Relaxed structures: amorphous SiO2/HfO2 with an oxide layer of 75% Cs and 25% B

Each slab has the added oxide between SiO2 below and HfO2 above. Learned potentials melted, quenched and relaxed it. DFT then relaxed only its middle, for up to 12 steps.

A slab (B2Cs6Hf24O102Si24), relaxed in r2SCAN:
158
Lattice="10.5 0 0 0 10.5 0 0 0 31" pbc="T T F"
O 4.485 0.013 5.205
O 4.401 7.62 5.268
O 4.502 2.638 5.752
O 2.312 8.982 5.845
Si 3.951 9.093 5.804
O 3.802 5.15 5.947
Si 5.057 1.201 6.202
O 6.688 1.162 6.367
Si 4.222 6.594 6.548
O 2.048 3.235 6.579
Si 3.596 3.694 6.596
O 0.42 6.954 6.982
Si 1.615 8.083 7.054
O 10.227 4.294 7.205
O 8.996 0.065 7.254
O 5.656 6.439 7.291
O 4.698 9.013 7.268
O 8.428 6.353 7.481
O 2.917 7.122 7.463
Si 7.608 0.792 7.683
O 4.47 0.941 7.719
Si 0.862 3.185 7.68
Si 9.959 5.845 7.721
O 0.477 1.61 7.863
O 0.916 9.347 7.855
Si 10.395 0.1 8.116
O 4.059 3.789 8.143
Si 6.963 6.134 8.183
Si 5.059 10.08 8.416
O 6.933 4.547 8.474
O 8.03 2.126 8.555
O 6.671 10.283 8.582
O 1.39 3.783 9.106
Si 7.239 3.276 9.34
O 10.265 5.856 9.294
O 6.819 6.886 9.585
O 10.181 0.052 9.732
Si 4.327 3.347 9.682
O 5.817 2.677 9.836
O 4.603 9.708 9.906
Si 0.791 4.931 10.139
O 3.366 2.284 10.428
O 8.208 3.722 10.52
O 4.304 4.709 10.514
O 1.979 5.866 10.63
O 4.132 7.277 10.593
Si 4.819 8.625 11.104
Si 3.492 5.924 11.175
Si 6.983 6.81 11.201
Si 0.253 0.247 11.274
O 0.991 1.749 11.401
O 8.552 6.36 11.438
O 10.429 4.508 11.469
O 1.568 9.729 11.515
Si 8.824 4.733 11.623
O 6.382 8.319 11.556
Si 2.505 2.15 11.809
O 6.225 5.72 12.09
Cs 7.072 1.142 12.197
O 9.624 0.057 12.345
O 4.093 9.177 12.416
O 2.619 3.477 12.736
Si 2.654 9.899 12.728
O 3.098 0.979 12.768
O 3.454 5.911 12.788
O 8.097 4.23 12.969
O 5.136 4.005 13.485
Si 3.575 4.508 13.636
Si 6.605 4.823 13.57
Cs 10.035 7.829 13.762
O 2.095 9.383 14.108
O 6.899 6.204 14.495
Cs 6.409 8.958 14.816
Cs 0.661 2.209 15.147
O 6.999 4.083 15.148
O 3.082 4.61 15.146
B 7.273 5.356 15.59
O 1.594 6.983 15.715
Hf 2.228 8.807 16.083
O 4.038 9.658 16.217
Cs 4.719 2.285 16.278
O 0.539 9.87 16.426
O 7.844 5.804 16.699
Hf 2.278 5.557 16.963
O 8.882 9.1 17.062
O 1.283 3.95 17.395
B 10.211 9.337 17.377
O 6.42 8.375 17.623
O 2.901 7.991 17.843
Cs 8.242 1.721 17.862
Hf 4.619 9.273 18.137
O 3.855 5.542 18.197
O 6.387 3.899 18.295
Si 7.852 8.631 18.303
O 5.497 0.487 18.466
Hf 7.736 5.278 18.645
O 0.199 9.062 18.618
O 1.268 6.105 18.811
O 3.799 2.775 18.966
O 9.269 4.146 18.977
O 8.539 7.291 18.99
O 0.642 1.837 19.235
O 3.085 10.406 19.303
Hf 0.686 3.959 19.378
O 7.827 9.809 19.382
Hf 4.839 4.36 19.527
Hf 2.941 7.022 19.729
O 4.699 8.057 19.811
Hf 1.16 0.078 19.903
Hf 4.551 1.278 20.037
O 6.423 5.73 20.122
Hf 10.284 7.486 20.201
O 6.542 1.435 20.844
O 1.618 8.118 20.756
O 0.021 5.56 20.896
O 3.778 5.565 20.875
O 9.964 9.57 21.025
Hf 7.93 0.052 21.243
O 1.626 3.489 21.232
O 4.727 3.115 21.343
O 9.244 1.608 21.376
Hf 5.674 7.16 21.423
O 1.597 0.624 21.736
O 7.137 8.468 21.83
O 4.311 0.537 21.9
O 9.601 7.434 22.148
Hf 0.367 2.219 22.37
O 4.1 7.652 22.502
Hf 3.217 3.961 22.608
Hf 5.901 2.144 22.871
Hf 0.23 5.779 22.95
O 6.563 6.107 22.942
Hf 0.121 9.223 22.999
O 6.789 0.188 23.083
O 2.244 5.559 23.228
Hf 3.148 0.467 23.463
O 10.337 3.892 23.509
Hf 8.01 7.511 23.544
O 10.296 0.724 23.605
O 2.395 2.396 23.635
O 5.029 4.019 23.737
O 7.817 2.599 23.801
O 1.862 9.523 23.766
O 0.776 7.434 24.014
Hf 2.867 7.591 24.018
O 8.952 9.19 24.162
O 4.864 1.21 24.287
O 9.073 5.933 24.25
Hf 8.586 0.848 24.721
O 3.984 9.324 24.718
Hf 5.903 9.775 24.7
Hf 5.671 5.733 24.76
Hf 8.71 3.975 24.935
O 6.469 7.803 24.87
O 3.917 6.464 25.262
O 7.056 4.734 25.734
O 9.308 2.32 25.84
O 7.144 0.156 25.891

A slab (B2Cs6Hf24O102Si24), relaxed in r2SCAN:
158
Lattice="10.5 0 0 0 10.5 0 0 0 30" pbc="T T F"
O 0.985 2.749 5.223
O 1.237 5.369 5.349
O 4.037 5.784 5.42
O 2.121 0.061 5.597
O 10.129 0.573 5.597
O 2.299 7.861 5.574
O 9.185 4.072 5.805
Si 1.067 1.28 5.932
Si 0.334 4.105 5.92
O 6.572 4.59 5.908
Si 2.515 6.272 5.897
O 8.583 8.67 5.902
O 7.373 2.01 5.985
O 6.233 7.219 5.968
Si 5.492 5.781 6.234
Si 7.741 3.559 6.436
O 6.373 9.893 6.441
Si 1.964 9.177 6.472
Si 9.562 9.841 6.51
Si 7.108 8.425 6.601
Si 7.122 0.737 7
O 0.416 9.106 7.022
O 8.574 0.166 7.527
O 1.441 1.63 7.501
O 0.587 4.054 7.52
O 2.531 6.176 7.515
O 5.068 5.57 7.795
O 2.905 9.26 7.798
O 7.752 3.458 8.092
O 3.155 3.699 8.065
Si 1.657 3.068 8.237
O 7.347 8.009 8.16
O 6.284 1.317 8.256
Si 3.575 5.255 8.349
Si 6.911 2.58 9.14
Si 2.594 9.136 9.378
O 1.092 8.588 9.533
Si 7.859 8.014 9.691
O 1.211 2.877 9.758
O 9.04 9.123 9.832
O 5.861 3.606 9.869
O 3.376 5.362 9.944
O 8.412 6.58 10.212
O 3.593 8.108 10.169
O 2.68 0.013 10.267
O 7.825 1.952 10.31
O 0.011 5.184 10.331
Si 10.432 8.91 10.607
O 6.673 8.423 10.713
Si 0.533 3.782 10.915
Si 5.943 4.396 11.32
Si 9.591 6.16 11.304
Si 3.151 4.958 11.502
O 6.038 5.998 11.454
O 0.353 10.209 11.486
O 9.864 2.939 11.632
O 10.352 7.608 11.558
Cs 5.319 0.679 11.668
Si 8.302 2.467 11.815
Si 3.48 7.88 11.79
Si 1.951 10.466 11.779
O 1.822 4.121 11.88
O 4.459 4.098 11.986
O 7.182 3.702 12.088
Si 6.371 7.514 12.064
O 3.011 6.397 12.246
O 2.438 8.966 12.391
O 4.902 8.169 12.496
O 9.387 5.479 12.702
O 2.384 1.067 12.781
O 8.12 1.438 12.971
O 7.356 7.603 13.269
Cs 0.561 2.589 14.395
Cs 0.168 7.466 14.418
Cs 7.237 5.051 14.717
Cs 7.61 10.052 14.853
Cs 3.12 10.044 15.217
O 0.199 10.213 15.914
O 5.399 7.465 16.675
O 2.995 2.338 16.76
O 5.482 2.521 16.765
O 2.919 7.446 16.778
O 9.417 1.922 16.856
Si 10.099 0.463 17.146
B 4.272 2.056 17.119
B 4.17 7.07 17.063
O 8.991 9.976 18.015
O 0.703 1.147 18.345
O 4.335 1.226 18.325
O 0.664 3.836 18.437
O 7.718 4.121 18.352
O 4.27 6.432 18.399
O 0.641 6.671 18.54
O 7.838 7.097 18.496
O 0.876 9.128 18.542
O 4.208 9.021 18.619
O 7.645 1.607 18.698
Hf 2.334 2.737 18.712
Hf 9.336 2.83 18.679
O 4.142 3.734 18.721
Hf 5.923 7.858 18.681
Hf 6.047 2.83 18.788
Hf 2.443 7.943 18.813
Hf 9.647 8.072 18.892
O 6.33 9.533 19.75
Hf 4.313 0.065 19.98
Hf 7.939 0.197 20.025
Hf 0.67 5.293 20.019
Hf 7.75 5.465 19.969
Hf 0.844 0.033 20.078
Hf 4.166 5.218 20.081
O 9.402 4.287 20.243
O 2.365 4.202 20.29
O 6.049 4.308 20.259
O 2.493 1.486 20.35
O 9.594 1.56 20.406
O 2.533 6.722 20.441
O 5.932 6.802 20.406
O 9.548 9.415 20.42
O 2.55 9.464 20.358
O 5.864 1.516 20.487
O 9.477 6.782 20.498
O 0.748 0.388 22.122
O 4.238 0.385 22.129
O 7.747 0.388 22.127
O 0.743 5.641 22.133
O 4.236 5.637 22.131
O 7.745 5.641 22.127
O 0.742 2.915 22.32
O 4.241 2.909 22.329
O 7.743 2.913 22.319
O 0.753 8.163 22.325
O 4.251 8.162 22.326
O 7.75 8.165 22.317
Hf 2.489 1.795 22.612
Hf 5.993 1.797 22.614
Hf 9.495 1.797 22.608
Hf 2.499 7.045 22.619
Hf 5.999 7.048 22.612
Hf 9.499 7.048 22.613
Hf 0.742 4.381 23.714
Hf 4.241 4.38 23.714
Hf 7.744 4.382 23.708
Hf 0.752 9.633 23.71
Hf 4.251 9.63 23.714
Hf 7.752 9.63 23.709
O 2.494 0.419 24.083
O 5.996 0.421 24.082
O 9.504 0.421 24.077
O 2.488 3.228 24.141
O 5.995 3.232 24.139
O 9.491 3.231 24.136
O 2.494 5.67 24.091
O 5.992 5.672 24.08
O 9.491 5.673 24.086
O 2.504 8.478 24.146
O 6.006 8.48 24.14
O 9.499 8.481 24.138

A slab (B2Cs6Hf24O102Si24), relaxed in r2SCAN:
158
Lattice="10.5 0 0 0 10.5 0 0 0 30" pbc="T T F"
O 5.09 1.649 5.247
O 3.092 10.142 5.229
O 2.459 2.173 5.262
O 7.808 2.2 5.512
O 2.63 7.328 5.536
Si 3.602 1.123 5.732
O 10.441 2.784 5.827
O 6.095 4.151 5.773
O 2.141 4.635 5.92
O 9.418 0.23 5.99
Si 6.279 2.517 5.963
O 0.182 6.115 5.982
Si 3.26 8.761 6.079
Si 1.507 3.139 6.159
Si 9.194 1.832 6.288
Si 1.749 6.162 6.312
O 4.846 8.746 6.303
O 8.343 5.433 6.419
O 9.32 8.074 6.546
O 6.265 6.781 6.719
Si 6.777 5.261 6.764
O 7.219 9.412 6.842
Si 9.443 6.507 6.918
Si 8.832 9.543 6.942
Si 6.088 8.315 7.209
O 3.617 1.126 7.363
O 6.202 2.205 7.562
O 2.619 8.9 7.557
O 1.699 2.822 7.754
O 8.988 1.961 7.913
O 1.749 6.509 7.92
O 6.53 4.688 8.263
Si 3.077 2.262 8.39
O 9.324 9.931 8.441
O 4.138 3.494 8.49
O 9.465 6.393 8.549
Si 5.746 3.326 8.64
Si 2.61 7.685 8.632
O 5.972 8.357 8.842
O 3.969 6.852 8.945
Si 9.174 0.892 9.132
O 2.973 1.608 9.848
Si 5.2 7.373 9.864
O 0.001 1.276 9.969
O 2.297 8.495 9.981
O 6.1 2.855 10.127
Si 9.334 6.584 10.136
O 7.995 0.753 10.246
O 5.979 6.107 10.462
O 8.459 7.897 10.596
O 8.493 5.345 10.846
O 0.303 6.897 10.837
O 4.519 8.008 11.218
Si 3.127 1.369 11.42
Si 3.098 8.781 11.37
O 0.503 9.718 11.412
Si 0.291 0.836 11.494
Si 7.062 5.616 11.584
Si 5.918 2.776 11.726
O 3.477 10.306 11.681
Si 7.97 0.635 11.886
Si 0.495 8.17 11.889
O 1.634 1.603 12.047
O 4.321 2.368 11.991
O 6.32 4.299 12.248
Si 8.218 8.144 12.216
O 9.46 1.076 12.396
O 6.844 1.669 12.385
O 2.067 8.01 12.418
O 7.595 9.619 12.353
O 7.282 6.856 12.646
Cs 3.316 5.388 12.924
O 9.714 8.03 12.886
Cs 3.797 0.595 14.59
O 6.431 0.514 15.036
Cs 6.047 8.173 15.304
Cs 0.117 0.873 15.357
Cs 5.733 3.816 15.412
Cs 0.708 7.35 15.36
O 2.748 2.831 15.898
O 2.854 5.288 15.905
O 8.77 9.139 15.856
O 2.84 9.168 15.855
B 7.096 0.871 16.122
O 7.907 2.003 16.178
B 2.444 4.072 16.346
O 6.931 0.227 17.438
O 4.311 0.603 17.625
O 1.783 4.084 17.626
O 9.603 4.145 17.741
O 4.41 7.515 17.675
O 1.77 0.615 17.827
O 4.312 4.021 17.848
O 7.143 7.433 17.814
O 9.654 7.357 17.763
O 1.877 7.487 17.843
O 9.471 0.63 17.89
O 7.077 4.185 17.855
Hf 8.503 9.197 17.869
Hf 3.098 9.297 17.91
Hf 3.175 2.21 18.123
Hf 8.47 2.455 18.112
Hf 3.235 5.898 18.089
Hf 8.442 5.802 18.331
Hf 5.759 0.469 19.211
Hf 0.443 0.529 19.328
Hf 0.545 4.07 19.329
Hf 0.53 7.546 19.334
Hf 5.769 7.592 19.297
Hf 5.711 4.035 19.354
O 9.895 9.238 19.428
O 4.598 9.309 19.414
O 4.662 2.215 19.549
O 7.161 2.221 19.648
O 9.939 2.383 19.578
O 4.67 5.834 19.552
O 1.95 2.408 19.744
O 1.959 5.731 19.721
O 9.907 5.77 19.724
O 1.891 9.298 19.715
O 7.139 9.338 19.697
O 7.155 5.808 19.858
O 0.774 0.556 21.433
O 6.024 0.551 21.445
O 6.019 4.046 21.447
O 0.769 4.052 21.433
O 6.021 7.542 21.446
O 0.771 7.553 21.435
O 8.552 0.549 21.639
O 3.303 0.551 21.629
O 8.546 4.046 21.647
O 3.299 4.055 21.631
O 8.549 7.548 21.642
O 3.301 7.553 21.631
Hf 2.186 2.302 21.912
Hf 7.435 2.296 21.933
Hf 2.185 5.803 21.915
Hf 7.435 5.797 21.933
Hf 2.186 9.303 21.915
Hf 7.438 9.298 21.929
Hf 4.769 0.549 23.026
Hf 10.027 0.55 23.024
Hf 10.027 4.047 23.025
Hf 4.768 4.05 23.027
Hf 4.768 7.549 23.027
Hf 10.025 7.549 23.025
O 0.822 2.302 23.391
O 3.622 2.302 23.442
O 6.065 2.296 23.406
O 0.821 5.8 23.392
O 3.622 5.803 23.446
O 6.066 5.795 23.406
O 0.82 9.305 23.39
O 3.622 9.301 23.449
O 6.064 9.299 23.396
O 8.88 2.296 23.459
O 8.881 5.8 23.455
O 8.879 9.301 23.455

A slab (B2Cs6Hf24O102Si24), relaxed in r2SCAN:
158
Lattice="10.5 0 0 0 10.5 0 0 0 30" pbc="T T F"
O 4.387 8.602 5.2
O 2.157 7.042 5.34
O 7.006 9.18 5.366
O 1.742 9.541 5.419
O 4.971 0.527 5.611
O 9.665 8.575 5.628
Si 2.89 8.423 5.776
Si 5.517 9.542 5.917
O 10.315 5.756 6.02
O 10.125 0.453 6.148
O 5.868 2.868 6.055
O 2.182 4.626 6.08
O 7.888 6.806 6.124
O 8.047 4.34 6.225
Si 8.16 8.385 6.199
Si 0.329 9.527 6.238
Si 1.388 6 6.318
O 3.144 2.26 6.363
Si 4.702 1.822 6.522
O 0.4 2.81 6.539
Si 8.85 5.644 6.689
Si 1.938 3.24 6.843
Si 7.188 3.207 6.947
Si 9.874 1.693 7.12
O 8.286 2.009 7.102
O 3.113 8.473 7.393
O 5.635 9.435 7.53
O 1.496 6.551 7.849
O 8.072 8.752 7.793
O 0.643 9.047 7.776
O 4.987 1.571 8.114
O 8.966 5.626 8.312
Si 1.843 8.073 8.317
O 1.97 3.516 8.428
O 6.578 3.609 8.416
O 10.328 1.296 8.605
Si 6.776 9.222 8.657
Si 5.46 2.742 9.197
O 7.312 0.04 9.447
O 1.926 0.164 9.363
O 4.301 3.849 9.625
Si 0.393 0.488 9.836
Si 2.766 3.327 9.831
O 2.458 8.062 9.785
O 6.182 8.238 9.812
Si 9.403 5.685 9.878
O 10.027 4.196 10.092
O 10.453 6.944 10.159
B 2.794 0.567 10.322
O 3.226 1.833 10.328
O 10.286 9.619 10.419
O 6.035 2.004 10.513
Si 6.976 0.716 10.889
O 0.483 1.652 10.95
O 8.268 5.937 11.01
O 1.826 3.828 11.079
Si 0.239 3.249 11.197
Si 10.494 8.205 11.213
Si 2.833 8.603 11.245
O 3.15 10.214 11.318
Si 5.824 8.47 11.393
O 8.242 1.211 11.722
O 4.266 8.02 11.721
O 6.091 10.068 11.696
O 1.443 8.274 12.038
O 9.286 8.039 12.238
O 6.697 7.531 12.35
Si 8.191 6.811 12.429
O 9.848 3.257 12.529
Cs 4.428 2.325 12.974
Si 8.632 2.138 13.107
O 7.305 2.887 13.571
O 8.387 6.113 13.809
O 9.348 1.295 14.247
Cs 5.886 5.208 14.708
Cs 10.134 4.315 15.242
O 3.375 2.072 15.455
Cs 1.008 0.296 15.793
Cs 6.793 1.071 15.893
O 3.121 4.465 16.017
B 2.92 3.046 16.193
O 2.037 2.882 17.296
Cs 9.1 7.601 17.378
O 5.79 3.447 17.588
O 8.475 3.754 17.646
O 1.446 6.732 17.7
Hf 2.439 5.022 17.8
Si 7.029 4.341 18.078
O 6.837 5.937 18.397
O 3.804 6.365 18.883
O 7.178 1.298 19.006
O 0.103 1.506 19.026
O 0.784 4.265 18.961
O 6.918 8.904 18.967
O 0.562 9.146 18.991
O 3.683 1.291 19.11
O 3.787 8.953 19.085
O 3.567 3.856 19.151
Hf 2.063 7.858 19.285
Hf 1.927 2.4 19.397
Hf 8.845 2.416 19.409
Hf 5.44 7.684 19.396
Hf 5.358 2.388 19.467
O 7.101 3.783 19.68
O 9.173 6.237 20.388
O 1.943 6.268 20.633
Hf 7.252 10.174 20.553
Hf 0.123 10.255 20.605
Hf 0.3 5.094 20.71
Hf 3.786 5.092 20.715
Hf 3.681 10.336 20.657
O 5.49 0.838 20.837
O 1.892 0.898 20.818
O 8.898 0.949 20.81
Hf 7.492 5.374 20.807
O 5.615 6.197 20.815
O 5.141 3.552 21.138
O 1.964 3.654 21.146
O 9.141 3.705 21.053
O 5.443 8.814 21.103
O 2.036 8.895 21.128
O 8.958 9 21.129
O 0.223 4.8 22.77
O 3.723 4.801 22.772
O 7.225 4.797 22.771
O 3.73 10.046 22.767
O 7.224 10.049 22.77
O 0.231 10.051 22.766
O 0.224 2.275 22.964
O 3.726 2.272 22.958
O 7.222 2.272 22.962
O 0.22 7.523 22.965
O 3.724 7.521 22.968
O 7.228 7.519 22.959
Hf 1.975 3.39 23.25
Hf 5.473 3.392 23.253
Hf 8.972 3.39 23.253
Hf 1.973 8.637 23.25
Hf 5.477 8.638 23.251
Hf 8.973 8.639 23.25
Hf 3.727 0.802 24.349
Hf 0.225 0.802 24.351
Hf 7.223 0.804 24.353
Hf 0.219 6.052 24.356
Hf 3.721 6.051 24.358
Hf 7.224 6.053 24.355
O 1.971 4.756 24.726
O 5.471 4.76 24.727
O 8.972 4.76 24.726
O 1.978 10.006 24.722
O 5.478 10.009 24.724
O 8.978 10.012 24.718
O 1.978 1.948 24.774
O 5.472 1.953 24.78
O 8.972 1.952 24.78
O 1.968 7.198 24.78
O 5.477 7.201 24.778
O 8.97 7.204 24.785

A slab (B2Cs6Hf24O102Si24), relaxed in r2SCAN:
158
Lattice="10.5 0 0 0 10.5 0 0 0 30" pbc="T T F"
O 1.002 2.716 5.244
O 2.104 0.169 5.307
O 2.278 7.878 5.266
O 9.487 4.816 5.361
O 1.642 5.239 5.373
O 3.65 2.209 5.509
O 10.461 9.365 5.569
Si 0.465 4.179 5.786
Si 1.547 9.244 5.848
Si 2.14 1.703 5.859
O 7.857 9.764 5.915
O 6.905 5.936 6.009
O 4.192 6.049 5.951
Si 2.596 6.413 5.971
O 9.032 7.354 5.952
O 5.622 3.816 6.108
Si 8.516 5.862 6.222
O 6.033 1.217 6.281
Si 9.152 8.893 6.38
Si 4.952 2.414 6.457
Si 5.515 5.344 6.624
Si 6.982 0.121 6.983
O 0.287 3.91 7.376
O 2.01 1.713 7.495
O 2.138 6.531 7.526
O 1.738 9.137 7.451
O 8.753 5.523 7.786
O 6.092 9.52 7.813
O 8.085 0.843 7.967
O 4.447 2.524 8.007
O 9.304 9.105 8.016
O 5.449 5.414 8.26
Si 2.284 7.912 8.348
O 3.814 0.083 8.375
Si 3.244 1.565 8.537
Si 9.769 4.477 8.477
O 3.886 8.082 8.597
Si 4.805 9.402 8.784
Si 8.951 10.356 9
O 8.909 3.332 9.227
O 0.137 5.294 9.536
O 1.443 7.808 9.703
O 10.288 0.267 9.88
Si 5.372 5.141 9.894
O 2.766 2.055 9.974
O 7.892 10.103 10.216
O 5.205 9.625 10.315
O 4.107 4.217 10.366
O 6.784 4.439 10.393
Si 8.127 3.572 10.636
O 5.172 6.556 10.652
Si 2.974 3.272 11.043
Si 0.247 4.973 11.098
O 7.734 2.131 11.249
O 1.55 4.052 11.296
Si 1.412 7.672 11.31
Si 0.167 0.015 11.488
Si 7.833 0.535 11.552
O 9.289 4.337 11.569
O 0.477 6.411 11.821
O 2.908 7.474 11.826
O 0.596 8.973 11.825
Si 5.144 9.797 11.915
O 1.333 0.95 12.028
Si 4.451 6.925 12.111
O 9.252 0.257 12.31
O 3.83 0.07 12.367
O 6.527 0.072 12.382
O 3.304 2.601 12.468
O 5.22 8.327 12.582
Si 2.707 1.129 12.989
O 4.617 5.793 13.152
Cs 8.041 7.199 13.226
O 2.44 0.964 14.506
Cs 1.355 4.664 14.669
Cs 4.926 4.673 15.693
Cs 0.295 9.287 15.751
O 9.304 6.636 16.043
Cs 4.273 9.202 15.95
O 2.325 7.101 16.115
B 7.991 6.734 16.442
O 10.209 3.431 16.676
O 7.411 5.512 16.705
O 7.325 7.927 16.733
Cs 7.424 1.225 17.286
Hf 9.222 4.944 17.615
O 2.692 3.077 17.654
O 0.221 0.54 18.048
Hf 0.824 2.42 17.986
Hf 2.117 6.842 17.987
B 3.66 3.789 18.317
O 3.552 5.177 18.41
O 0.495 5.534 18.372
O 4.797 3.142 18.74
O 8.382 3.484 18.659
O 3.657 7.965 18.721
O 0.671 8.129 18.721
Hf 7.128 8.105 18.814
O 5.854 9.66 19.117
O 8.645 6.5 19.232
O 8.542 9.596 19.186
O 6.058 6.491 19.556
O 0.277 2.885 19.721
Hf 0.276 9.828 19.722
O 2.194 10.238 19.859
Hf 4.051 9.701 20.137
Hf 4.105 6.312 20.223
O 7.19 1.571 20.331
O 2.117 6.394 20.273
Hf 0.182 6.499 20.3
Hf 8.909 2.92 20.466
Hf 5.546 2.821 20.579
O 7.131 4.138 20.866
Hf 7.725 10.169 20.935
O 9.516 0.817 21.039
O 4.6 1.035 21.033
Hf 7.54 6.067 20.969
O 7.345 8.165 20.963
O 4.49 4.543 21.112
O 9.546 4.896 21.104
O 10.074 8.231 21.101
O 4.373 8.087 21.19
O 0.704 2.855 22.745
O 5.95 2.851 22.733
O 5.953 6.358 22.736
O 0.704 9.848 22.745
O 5.952 9.85 22.74
O 0.707 6.353 22.752
O 3.424 2.844 22.933
O 8.679 2.854 22.935
O 3.429 6.347 22.942
O 8.68 6.35 22.939
O 3.427 9.844 22.939
O 8.678 9.852 22.933
Hf 4.541 1.097 23.222
Hf 9.795 1.101 23.225
Hf 4.54 4.596 23.217
Hf 9.797 4.602 23.234
Hf 4.546 8.097 23.227
Hf 9.798 8.101 23.23
Hf 1.959 2.843 24.33
Hf 7.207 2.851 24.319
Hf 1.962 6.344 24.335
Hf 7.207 6.35 24.322
Hf 1.959 9.843 24.331
Hf 7.21 9.851 24.322
O 0.668 1.1 24.696
O 5.915 1.107 24.691
O 8.357 1.101 24.748
O 0.668 4.596 24.709
O 5.915 4.603 24.685
O 0.667 8.103 24.707
O 5.917 8.102 24.701
O 8.357 8.103 24.748
O 3.111 1.093 24.755
O 3.111 4.59 24.752
O 8.355 4.599 24.754
O 3.111 8.093 24.758

A slab (B2Cs6Hf24O102Si24), relaxed in r2SCAN:
158
Lattice="10.5 0 0 0 10.5 0 0 0 30" pbc="T T F"
O 3.56 4.599 5.18
O 1.228 3.155 5.383
O 6.222 5.467 5.434
O 5.62 2.829 5.506
O 1.014 5.761 5.533
O 0.452 0.403 5.777
Si 5.069 4.354 5.826
Si 2.032 4.522 5.832
O 8.871 6.285 5.848
O 6.392 0.08 5.891
O 6.923 8.059 5.955
O 0.21 8.219 6.038
Si 7.275 6.494 6.189
Si 0.953 1.858 6.344
Si 10.4 6.647 6.334
Si 6.131 1.59 6.458
Si 10.399 9.663 6.71
Si 7.186 9.444 6.77
O 8.786 9.761 6.88
O 2.431 1.623 6.953
O 7.603 1.926 7.017
O 10.278 2.245 7.398
O 4.848 4.446 7.433
O 2.263 4.556 7.444
O 5.017 1.381 7.612
O 8.531 4.134 7.773
O 7.056 6.276 7.781
Si 8.781 2.547 7.905
O 0.083 6.417 7.944
Si 3.51 1.493 8.145
O 0.661 9.747 8.156
O 6.623 9.384 8.305
Si 3.548 4.322 8.402
Si 7.683 5.137 8.711
O 3.064 0.186 8.955
O 3.448 2.837 9.05
O 8.674 2.135 9.442
Si 1.557 10.252 9.388
Si 10.29 6.058 9.496
O 3.617 5.384 9.588
O 6.639 4.417 9.692
O 8.724 5.851 9.689
Si 6.596 9.467 9.932
O 0.581 4.721 10.041
O 0.872 1.059 10.069
O 6.84 0.529 10.323
O 5.118 9.006 10.488
O 1.8 9.141 10.518
O 0.087 7.219 10.582
Si 7.965 1.596 10.792
O 7.685 8.685 10.826
Si 3.822 5.285 11.196
Si 6.669 4.304 11.36
Si 0.33 1.309 11.582
O 7.129 2.714 11.585
O 5.014 4.299 11.626
Si 0.927 4.41 11.61
O 9.236 1.056 11.663
Cs 4.304 1.489 11.659
O 3.999 6.802 11.677
O 2.512 4.611 11.864
Si 4.694 8.241 11.88
O 0.614 2.858 12.005
Si 1.854 9.248 12.135
Si 10.317 7.073 12.189
O 7.382 5.273 12.307
O 1.167 0.213 12.496
Si 7.639 8.588 12.51
O 3.445 9.137 12.548
O 0.163 5.504 12.553
O 8.903 7.543 12.753
O 1 8.055 12.824
O 6.034 8.053 12.755
O 7.782 9.828 13.447
O 3.27 1.661 14.207
B 3.496 0.653 14.898
Cs 5.869 4.462 14.924
O 3.707 10.142 15.649
Cs 8.822 0.907 15.699
Cs 6.128 8.124 16.044
Cs 1.766 3.556 16.051
Cs 1.51 7.938 16.139
O 7.773 5.464 16.724
O 3.837 6.009 16.656
O 4.485 2.091 16.914
O 1.406 0.401 17.043
Hf 3.415 0.447 17.675
B 5.251 2.672 17.86
O 5.267 3.992 18.191
O 5.153 10.093 18.185
Hf 7.99 5.61 18.542
Hf 4.026 5.67 18.481
O 9.633 1.801 18.678
O 6.087 1.954 18.724
O 9.742 4.477 18.724
O 2.268 4.536 18.76
O 5.986 6.572 18.757
O 9.511 7.029 18.788
O 2.542 1.903 18.854
O 2.385 7.059 18.858
Hf 0.753 0.678 18.968
O 2.49 9.851 19.202
Hf 0.719 5.715 19.384
O 10.352 9.629 19.736
Hf 5.942 0.212 19.924
O 7.624 4.136 20.039
O 7.383 9.207 20.016
Hf 9.394 2.988 20.223
Hf 2.432 3.176 20.384
Hf 5.899 3.193 20.434
Hf 5.99 7.688 20.415
Hf 9.265 8.229 20.4
Hf 2.731 8.303 20.388
O 4.178 4.17 20.557
O 4.653 9.244 20.56
O 4.571 1.518 20.839
O 7.555 1.608 20.849
O 0.755 1.705 20.816
O 0.685 4.271 20.772
O 4.161 6.81 20.805
O 7.762 6.772 20.886
O 0.715 7.143 20.868
O 2.486 2.805 22.502
O 5.989 2.809 22.499
O 9.48 2.812 22.503
O 2.502 8.054 22.495
O 5.995 8.058 22.495
O 9.488 8.059 22.502
O 2.491 0.279 22.691
O 5.995 0.282 22.69
O 9.493 0.281 22.693
O 2.494 5.527 22.695
O 5.995 5.53 22.697
O 9.494 5.533 22.705
Hf 0.742 1.395 22.984
Hf 4.243 1.396 22.98
Hf 7.742 1.401 22.982
Hf 0.747 6.643 22.985
Hf 4.246 6.645 22.981
Hf 7.743 6.649 22.987
Hf 2.492 4.059 24.087
Hf 5.991 4.059 24.087
Hf 9.49 4.06 24.092
Hf 2.497 9.307 24.08
Hf 5.995 9.31 24.079
Hf 9.494 9.312 24.085
O 0.736 2.763 24.458
O 4.241 2.765 24.454
O 7.735 2.767 24.46
O 0.746 5.205 24.517
O 4.24 5.209 24.513
O 7.741 5.21 24.517
O 0.751 8.014 24.451
O 4.25 8.016 24.453
O 7.74 8.018 24.459
O 0.744 10.454 24.51
O 4.244 10.458 24.505
O 7.746 10.461 24.507
